Relaxed structures: Fm-3m VN(100) on P4/nmm BiOI(001)

2 cells of VN(100) on 1 of BiOI(001), with [010] along [100]; the film is strained by −2.5% and −2.5% in the plane and +1.7% along its normal. The learned potential PET-MAD placed the film on the substrate, for up to three pairs of terminations. DFT then relaxed up to 6 Å on each side of the interface, with the rest of the substrate held and the rest of the film rigid, and the same atoms of each slab alone.

The interface (4 Bi, 4 I, 12 N, 4 O and 12 V atoms), relaxed in r2SCAN+rVV10:
36
Lattice="3.9947 0 0 0 3.9947 0 0 0 43.2" pbc="T T F"
I 1.996 0.003 7.087
Bi 3.992 1.995 8.945
O 0 0 10.163
O 1.997 1.996 10.162
Bi 1.997 0 11.382
I 0 1.997 13.225
I 1.997 0 16.327
Bi 0 1.997 18.17
O 3.991 0 19.405
O 1.998 1.996 19.404
Bi 1.994 3.994 20.601
I 3.989 1.996 22.498
N 2.022 1.979 25.424
N 0.042 3.982 25.422
V 0.018 1.989 25.627
V 2.052 3.973 25.706
V 2.088 2.003 27.491
V 3.938 3.963 27.49
N 1.962 0.001 27.645
N 0.068 1.972 27.621
N 2.056 1.987 29.659
N 3.987 3.975 29.659
V 0.08 1.973 29.843
V 1.973 3.985 29.822
N 0.02 1.983 31.781
V 2.018 1.983 31.781
V 0.02 3.98 31.781
N 2.018 3.98 31.781
N 2.021 1.978 33.834
N 0.023 3.975 33.834
V 0.023 1.978 33.988
V 2.02 3.975 33.988
V 2.016 1.986 35.791
V 0.019 3.984 35.791
N 0.022 1.987 36.069
N 2.019 3.984 36.069

The slab of P4/nmm BiOI(001) alone (4 Bi, 4 I and 4 O atoms), relaxed in r2SCAN+rVV10:
12
Lattice="3.9947 0 0 0 3.9947 0 0 0 28.8" pbc="T T F"
I 1.996 0.003 6.712
Bi 3.992 1.995 8.57
O 0 0 9.787
O 1.997 1.996 9.787
Bi 1.997 0 11.007
I 0 1.997 12.85
I 1.997 0 15.951
Bi 0 1.997 17.794
O 0.001 0.001 19.015
O 2 1.996 19.016
Bi 2.001 0.001 20.232
I 3.992 1.996 22.088

The strained slab of Fm-3m VN(100) alone (12 N and 12 V atoms), relaxed in r2SCAN+rVV10:
24
Lattice="3.9947 0 0 0 3.9947 0 0 0 24" pbc="T T F"
N 2.045 1.887 6.684
N 0.033 3.876 6.682
V 0.056 1.867 6.997
V 2.021 3.887 6.994
V 1.955 1.823 8.817
V 0.121 3.951 8.816
N 3.973 1.938 8.923
N 2.098 3.836 8.921
N 2.01 1.851 10.935
N 0.065 3.907 10.935
V 0.004 1.922 11.057
V 2.072 3.837 11.058
N 0.039 1.885 13.03
V 2.036 1.885 13.03
V 0.039 3.882 13.03
N 2.036 3.882 13.03
N 2.039 1.88 15.083
N 0.042 3.877 15.083
V 0.041 1.88 15.236
V 2.038 3.877 15.236
V 2.034 1.889 17.039
V 0.037 3.886 17.039
N 0.04 1.889 17.317
N 2.037 3.886 17.317
